Relaxed structures from a DFT study of Sn on C's site at the perfect 60° dislocation in C (Fd-3m)

They can include metastable forms and reference structures, such as a clean host or a free molecule. Learned potentials proposed many of the starting structures, and made any amorphous part.

Carriers that the clean core traps (C576, charge -2), relaxed in r2SCAN:
576
Lattice="12.0139 -12.4428 -0.6618 14.2418 12.4428 0.4701 0 0 10.0687" pbc="T T T"
C 15.661 -0.231 -0.071
C 17.019 0.329 -0.084
C 12.992 -10.643 0.025
C 14.516 -10.133 0.042
C 10.173 -2.403 0.029
C 14.48 -2.34 0.015
C 11.548 -1.85 -0.011
C 15.898 -1.789 0.011
C 10.164 -10.097 0.061
C 10.26 -8.56 0.099
C 14.62 -8.584 0.074
C 16.134 -8.086 0.106
C 11.716 -8.049 0.081
C 11.746 -6.507 0.09
C 16.147 -6.508 0.11
C 8.885 -6.012 0.148
C 13.195 -5.985 0.08
C 17.629 -5.976 0.149
C 8.869 -4.51 0.132
C 13.158 -4.431 0.062
C 17.594 -4.379 0.128
C 10.265 -3.95 0.08
C 14.595 -3.9 0.059
C 18.836 -2.219 0.097
C 7.418 -2.121 0.142
C 7.452 -6.496 0.222
C 19.064 -3.767 0.161
C 7.201 -0.68 0.196
C 6.015 -4.046 0.328
C 4.582 -4.476 0.396
C 6.037 -2.588 0.36
C 21.032 -1.598 0.356
C 25.515 -0.265 0.432
C 21.245 -0.117 0.383
C 22.729 0.334 0.441
C 3.326 -1.869 0.523
C 22.955 1.867 0.546
C 3.57 -0.317 0.631
C 0.769 0.253 0.637
C 5.077 0.12 0.694
C 20.223 2.571 0.707
C 20.244 4.029 0.74
C 21.677 4.46 0.672
C 5.44 1.66 0.753
C 18.807 6.479 0.845
C 19.064 0.649 0.859
C 18.843 2.094 0.922
C 7.207 2.159 0.905
C 7.143 3.783 0.882
C 8.641 4.364 0.929
C 17.388 4.492 0.934
C 8.613 5.977 0.91
C 17.374 5.995 0.918
C 10.331 1.782 1.043
C 11.758 2.334 1.045
C 16.08 2.39 1.035
C 11.651 3.893 1.002
C 15.99 3.936 0.984
C 13.093 4.422 1.001
C 13.061 5.974 0.985
C 10.105 6.504 0.953
C 14.513 6.494 0.976
C 14.549 8.036 0.986
C 10.127 8.088 0.961
C 16.007 8.548 0.969
C 11.651 8.577 0.994
C 11.774 10.127 1.029
C 16.111 10.089 1.008
C 13.291 10.63 1.044
C 9.229 -0.339 1.145
C 10.582 0.224 1.13
C 14.7 1.84 1.074
C 13.51 -0.263 1.179
C 17.855 -0.127 1.197
C 14.903 0.281 1.162
C 10.828 -10.628 1.297
C 12.314 -10.117 1.296
C 12.419 -8.57 1.329
C 13.904 -8.056 1.334
C 13.929 -6.501 1.341
C 10.995 -4.454 1.339
C 15.362 -4.409 1.338
C 12.411 -3.918 1.313
C 12.304 -2.362 1.267
C 16.703 -2.283 1.326
C 9.442 -1.92 1.284
C 13.706 -1.824 1.251
C 18.161 -1.686 1.307
C 9.565 -8.037 1.379
C 9.594 -6.517 1.391
C 18.392 -6.496 1.433
C 11.025 -5.994 1.356
C 15.402 -5.981 1.355
C 8.163 -4.052 1.418
C 16.823 -3.858 1.358
C 8.125 -2.584 1.36
C 6.731 -6.007 1.523
C 6.734 -4.531 1.534
C 19.868 -4.292 1.459
C 21.418 -3.802 1.541
C 21.563 -2.224 1.587
C 20.523 0.515 1.588
C 3.889 -3.945 1.692
C 3.956 -2.427 1.741
C 5.359 -2.012 1.704
C 23.127 -1.779 1.651
C 23.356 -0.227 1.688
C 24.862 0.265 1.708
C 22.29 2.41 1.84
C 7.126 -0.621 1.898
C 5.658 -0.495 1.935
C 1.428 -0.277 1.888
C 2.944 0.226 1.912
C 20.86 1.991 1.874
C 22.365 3.929 1.892
C 3.186 1.769 1.962
C 4.776 2.244 2.009
C 4.856 3.818 2.039
C 6.383 4.318 2.107
C 19.527 4.504 2.054
C 19.527 5.985 2.065
C 7.862 6.514 2.138
C 8.037 1.687 2.225
C 18.168 2.479 2.237
C 9.418 3.857 2.218
C 18.113 3.995 2.178
C 10.886 4.405 2.242
C 15.257 4.442 2.243
C 10.851 5.977 2.225
C 15.231 5.981 2.226
C 12.328 6.492 2.241
C 16.662 6.506 2.192
C 16.693 8.023 2.205
C 8.336 0.153 2.301
C 12.535 1.817 2.33
C 16.831 1.89 2.304
C 9.517 2.286 2.259
C 13.941 2.354 2.314
C 13.839 3.908 2.268
C 12.363 8.047 2.251
C 13.849 8.557 2.257
C 13.968 10.104 2.292
C 15.451 10.616 2.292
C 11.343 -0.288 2.423
C 12.732 0.255 2.408
C 17.109 0.346 2.438
C 12.991 -10.643 2.543
C 14.483 -2.337 2.538
C 11.548 -1.851 2.511
C 15.908 -1.787 2.538
C 15.708 -0.231 2.459
C 10.156 -10.103 2.573
C 14.516 -10.131 2.56
C 10.256 -8.562 2.615
C 14.621 -8.58 2.592
C 11.715 -8.051 2.598
C 16.138 -8.082 2.623
C 11.745 -6.507 2.607
C 16.152 -6.5 2.627
C 13.195 -5.985 2.597
C 13.158 -4.431 2.58
C 17.609 -4.357 2.644
C 10.265 -3.953 2.603
C 14.597 -3.898 2.578
C 10.174 -2.405 2.551
C 19.053 -2.152 2.649
C 7.38 -2.042 2.573
C 7.45 -6.502 2.742
C 8.885 -6.017 2.674
C 17.643 -5.965 2.666
C 8.871 -4.518 2.659
C 19.114 -3.768 2.684
C 6.018 -4.027 2.839
C 20.821 -1.664 2.822
C 4.584 -4.467 2.91
C 6.035 -2.551 2.862
C 21.096 -0.128 2.87
C 22.683 0.316 2.941
C 3.334 -1.87 3.047
C 25.519 -0.264 2.952
C 22.934 1.859 3.057
C 3.596 -0.323 3.165
C 5.181 0.122 3.232
C 0.767 0.253 3.156
C 20.225 2.538 3.239
C 21.675 4.453 3.192
C 5.48 1.665 3.276
C 20.241 4.012 3.262
C 7.194 2.15 3.42
C 7.143 3.781 3.401
C 8.641 4.362 3.446
C 17.386 4.501 3.44
C 8.613 5.976 3.426
C 17.373 6.001 3.426
C 18.808 6.486 3.36
C 18.878 2.026 3.527
C 16.078 2.392 3.547
C 11.65 3.891 3.519
C 15.989 3.938 3.496
C 13.093 4.42 3.519
C 13.06 5.974 3.503
C 10.106 6.503 3.469
C 14.513 6.493 3.494
C 14.549 8.036 3.505
C 10.128 8.086 3.475
C 16.008 8.548 3.488
C 11.652 8.575 3.513
C 16.114 10.089 3.531
C 10.536 0.223 3.636
C 10.321 1.779 3.558
C 14.7 1.841 3.586
C 11.755 2.33 3.562
C 11.786 10.127 3.553
C 13.297 10.629 3.568
C 9.141 -0.359 3.654
C 13.513 -0.262 3.688
C 14.904 0.28 3.672
C 10.822 -10.63 3.812
C 12.312 -10.117 3.813
C 12.418 -8.57 3.846
C 12.412 -3.919 3.831
C 12.305 -2.363 3.784
C 16.728 -2.29 3.831
C 9.422 -1.905 3.793
C 13.707 -1.825 3.767
C 17.917 -0.162 3.79
C 13.905 -8.056 3.851
C 9.568 -8.038 3.897
C 9.596 -6.522 3.909
C 13.93 -6.5 3.858
C 11.026 -5.995 3.874
C 15.405 -5.979 3.872
C 10.997 -4.455 3.857
C 15.365 -4.408 3.854
C 8.144 -4.014 3.921
C 16.832 -3.856 3.874
C 8.089 -2.5 3.861
C 18.216 -1.691 3.856
C 18.395 -6.496 3.951
C 6.731 -6.001 4.036
C 6.731 -4.521 4.046
C 19.876 -4.307 3.984
C 21.411 -3.815 4.06
C 21.502 -2.242 4.095
C 23.101 -1.775 4.146
C 3.897 -3.942 4.211
C 5.403 -2.005 4.229
C 23.333 -0.233 4.194
C 24.854 0.265 4.218
C 20.607 0.485 4.166
C 19.133 0.606 4.199
C 3.977 -2.42 4.263
C 1.425 -0.276 4.4
C 2.934 0.226 4.421
C 20.901 2 4.399
C 22.307 2.415 4.362
C 22.372 3.931 4.41
C 5.755 -0.53 4.513
C 3.186 1.772 4.473
C 4.776 2.248 4.522
C 4.857 3.821 4.555
C 6.384 4.32 4.624
C 19.523 4.515 4.567
C 19.527 5.991 4.579
C 18.131 2.568 4.74
C 9.416 3.853 4.736
C 18.094 4.036 4.682
C 10.85 5.976 4.743
C 15.233 5.98 4.744
C 7.864 6.507 4.658
C 16.666 6.502 4.71
C 16.698 8.023 4.723
C 8.036 1.664 4.755
C 12.536 1.817 4.845
C 16.812 1.906 4.814
C 9.515 2.278 4.776
C 13.943 2.353 4.83
C 13.84 3.908 4.785
C 10.885 4.402 4.759
C 15.259 4.441 4.76
C 12.328 6.491 4.759
C 12.361 8.045 4.769
C 13.849 8.556 4.775
C 13.968 10.103 4.811
C 15.449 10.616 4.809
C 11.342 -0.289 4.933
C 8.389 0.109 4.891
C 12.734 0.256 4.916
C 14.487 -2.341 5.049
C 11.546 -1.85 5.023
C 15.915 -1.789 5.049
C 15.667 -0.232 4.964
C 17.023 0.329 4.95
C 12.992 -10.643 5.059
C 10.157 -10.104 5.094
C 14.518 -10.132 5.077
C 10.256 -8.563 5.133
C 14.622 -8.581 5.109
C 11.715 -8.051 5.115
C 16.139 -8.083 5.14
C 11.745 -6.508 5.124
C 16.153 -6.5 5.145
C 13.196 -5.985 5.114
C 13.159 -4.431 5.096
C 10.264 -3.951 5.115
C 14.598 -3.899 5.094
C 10.171 -2.403 5.063
C 8.884 -6.012 5.182
C 17.643 -5.967 5.183
C 8.869 -4.51 5.166
C 17.612 -4.358 5.164
C 19.115 -3.776 5.21
C 19.045 -2.159 5.186
C 7.418 -2.121 5.177
C 7.201 -0.68 5.231
C 7.451 -6.495 5.256
C 4.582 -4.476 5.43
C 6.015 -4.046 5.362
C 6.037 -2.588 5.395
C 20.836 -1.663 5.353
C 21.188 -0.127 5.409
C 25.512 -0.266 5.467
C 22.702 0.307 5.473
C 3.327 -1.87 5.558
C 22.939 1.857 5.58
C 3.571 -0.317 5.666
C 5.077 0.12 5.728
C 0.769 0.253 5.672
C 20.222 2.574 5.742
C 21.677 4.461 5.706
C 5.441 1.66 5.787
C 20.243 4.031 5.774
C 19.056 0.664 5.903
C 7.206 2.159 5.939
C 7.144 3.782 5.916
C 8.614 5.973 5.945
C 18.807 6.48 5.88
C 18.84 2.104 5.958
C 11.651 3.893 6.036
C 15.99 3.936 6.019
C 8.641 4.362 5.963
C 13.093 4.421 6.036
C 17.387 4.493 5.969
C 13.061 5.974 6.02
C 17.374 5.996 5.953
C 10.105 6.501 5.988
C 14.513 6.493 6.01
C 14.549 8.035 6.021
C 10.125 8.084 5.995
C 16.008 8.548 6.004
C 11.646 8.574 6.028
C 16.113 10.089 6.043
C 10.331 1.782 6.078
C 14.7 1.84 6.107
C 11.758 2.334 6.079
C 16.08 2.39 6.07
C 11.761 10.126 6.063
C 13.288 10.63 6.08
C 9.229 -0.339 6.179
C 13.51 -0.264 6.212
C 17.861 -0.12 6.24
C 10.582 0.224 6.164
C 14.904 0.281 6.197
C 10.825 -10.63 6.329
C 12.313 -10.117 6.329
C 12.41 -3.919 6.346
C 12.303 -2.363 6.298
C 16.725 -2.282 6.347
C 9.441 -1.92 6.319
C 13.705 -1.825 6.282
C 12.419 -8.57 6.362
C 13.905 -8.056 6.367
C 9.564 -8.039 6.413
C 9.593 -6.518 6.425
C 13.93 -6.5 6.375
C 11.024 -5.995 6.39
C 15.405 -5.979 6.388
C 10.995 -4.455 6.373
C 15.365 -4.407 6.37
C 16.832 -3.854 6.391
C 8.125 -2.584 6.394
C 18.209 -1.671 6.373
C 18.394 -6.497 6.469
C 19.873 -4.311 6.507
C 8.163 -4.052 6.453
C 6.731 -6.007 6.557
C 6.734 -4.531 6.569
C 21.408 -3.817 6.584
C 21.493 -2.246 6.625
C 20.51 0.518 6.626
C 3.889 -3.945 6.727
C 5.36 -2.012 6.738
C 23.098 -1.776 6.668
C 23.341 -0.234 6.718
C 24.856 0.264 6.739
C 3.956 -2.427 6.776
C 7.126 -0.621 6.932
C 1.428 -0.277 6.921
C 2.944 0.226 6.945
C 20.857 1.991 6.908
C 22.286 2.408 6.874
C 22.364 3.928 6.925
C 5.658 -0.495 6.969
C 3.187 1.77 6.996
C 4.776 2.244 7.043
C 4.857 3.818 7.073
C 6.384 4.317 7.141
C 19.527 4.504 7.09
C 19.526 5.984 7.1
C 18.113 3.996 7.215
C 7.863 6.505 7.178
C 16.662 6.506 7.227
C 16.694 8.023 7.24
C 8.336 0.153 7.335
C 8.037 1.687 7.26
C 16.83 1.891 7.34
C 9.517 2.286 7.294
C 13.941 2.354 7.348
C 18.167 2.48 7.274
C 9.418 3.856 7.253
C 13.839 3.908 7.302
C 10.885 4.405 7.276
C 15.257 4.442 7.277
C 10.85 5.977 7.261
C 15.231 5.98 7.261
C 12.328 6.492 7.276
C 12.36 8.046 7.286
C 13.848 8.556 7.29
C 13.967 10.103 7.324
C 15.452 10.616 7.325
C 12.732 0.255 7.442
C 12.535 1.817 7.364
C 11.548 -1.851 7.544
C 11.342 -0.288 7.457
C 15.707 -0.232 7.491
C 17.108 0.346 7.479
C 12.99 -10.643 7.575
C 10.156 -10.104 7.607
C 14.515 -10.131 7.593
C 10.255 -8.562 7.648
C 14.621 -8.581 7.625
C 11.714 -8.051 7.631
C 11.745 -6.508 7.641
C 13.195 -5.985 7.63
C 13.157 -4.431 7.612
C 10.265 -3.953 7.637
C 14.595 -3.899 7.608
C 10.174 -2.405 7.584
C 14.48 -2.337 7.559
C 7.381 -2.042 7.607
C 15.904 -1.788 7.562
C 16.137 -8.083 7.657
C 16.151 -6.501 7.661
C 8.885 -6.018 7.708
C 17.64 -5.968 7.7
C 8.87 -4.518 7.693
C 17.605 -4.36 7.68
C 19.107 -3.773 7.726
C 19.03 -2.155 7.712
C 7.45 -6.503 7.776
C 4.585 -4.467 7.945
C 6.018 -4.027 7.874
C 6.035 -2.551 7.897
C 20.804 -1.662 7.883
C 21.091 -0.128 7.911
C 25.518 -0.265 7.982
C 22.68 0.314 7.974
C 3.334 -1.87 8.081
C 22.933 1.858 8.09
C 3.596 -0.323 8.199
C 0.766 0.253 8.187
C 21.675 4.451 8.226
C 5.181 0.121 8.265
C 5.479 1.665 8.31
C 20.224 2.532 8.276
C 20.24 4.009 8.297
C 7.143 3.78 8.436
C 18.808 6.486 8.394
C 7.194 2.15 8.455
C 15.989 3.938 8.531
C 8.641 4.361 8.482
C 17.386 4.501 8.476
C 8.612 5.974 8.465
C 13.06 5.974 8.537
C 17.373 6.001 8.461
C 10.104 6.503 8.507
C 14.513 6.493 8.528
C 14.549 8.036 8.538
C 10.123 8.088 8.518
C 16.008 8.548 8.522
C 11.648 8.575 8.545
C 10.321 1.779 8.592
C 14.699 1.841 8.62
C 18.879 2.016 8.564
C 11.754 2.33 8.596
C 16.077 2.392 8.582
C 11.649 3.891 8.554
C 13.092 4.42 8.553
C 11.777 10.126 8.575
C 16.114 10.089 8.564
C 13.293 10.629 8.592
C 9.141 -0.359 8.688
C 13.511 -0.262 8.721
C 10.536 0.222 8.67
C 14.902 0.281 8.706
C 10.824 -10.628 8.845
C 12.312 -10.117 8.846
C 12.305 -2.363 8.816
C 16.689 -2.292 8.844
C 9.423 -1.906 8.827
C 13.706 -1.824 8.798
C 17.906 -0.174 8.831
C 12.418 -8.57 8.879
C 13.903 -8.057 8.884
C 9.569 -8.037 8.931
C 9.597 -6.522 8.943
C 13.928 -6.502 8.892
C 11.026 -5.995 8.908
C 15.4 -5.983 8.905
C 10.997 -4.455 8.89
C 15.358 -4.413 8.886
C 12.412 -3.919 8.864
C 16.815 -3.864 8.904
C 8.09 -2.5 8.896
C 18.148 -1.72 8.898
C 18.39 -6.498 8.987
C 19.864 -4.298 9.025
C 8.145 -4.015 8.955
C 6.731 -6.001 9.07
C 6.731 -4.522 9.08
C 21.408 -3.801 9.107
C 3.897 -3.942 9.245
C 21.534 -2.222 9.152
C 23.115 -1.776 9.168
C 23.344 -0.228 9.227
C 24.857 0.266 9.249
C 20.618 0.478 9.211
C 3.976 -2.42 9.297
C 5.403 -2.005 9.263
C 19.141 0.58 9.252
C 1.424 -0.276 9.432
C 20.904 1.995 9.435
C 22.31 2.415 9.397
C 22.373 3.931 9.444
C 5.755 -0.53 9.548
C 2.934 0.226 9.454
C 3.185 1.771 9.507
C 4.775 2.247 9.556
C 4.855 3.819 9.589
C 19.524 4.513 9.601
C 19.527 5.99 9.613
C 18.095 4.031 9.716
C 6.383 4.32 9.658
C 7.861 6.511 9.695
C 16.665 6.502 9.744
C 8.036 1.664 9.789
C 16.811 1.905 9.848
C 9.515 2.278 9.811
C 18.133 2.561 9.774
C 9.416 3.853 9.771
C 13.84 3.908 9.819
C 10.884 4.403 9.794
C 15.259 4.441 9.795
C 10.85 5.977 9.778
C 15.233 5.98 9.778
C 12.327 6.492 9.793
C 12.361 8.047 9.803
C 16.697 8.023 9.758
C 13.848 8.556 9.808
C 13.965 10.104 9.841
C 15.448 10.616 9.841
C 8.389 0.109 9.925
C 12.535 1.817 9.88
C 13.943 2.353 9.864
C 11.342 -0.289 9.967
C 12.734 0.256 9.95
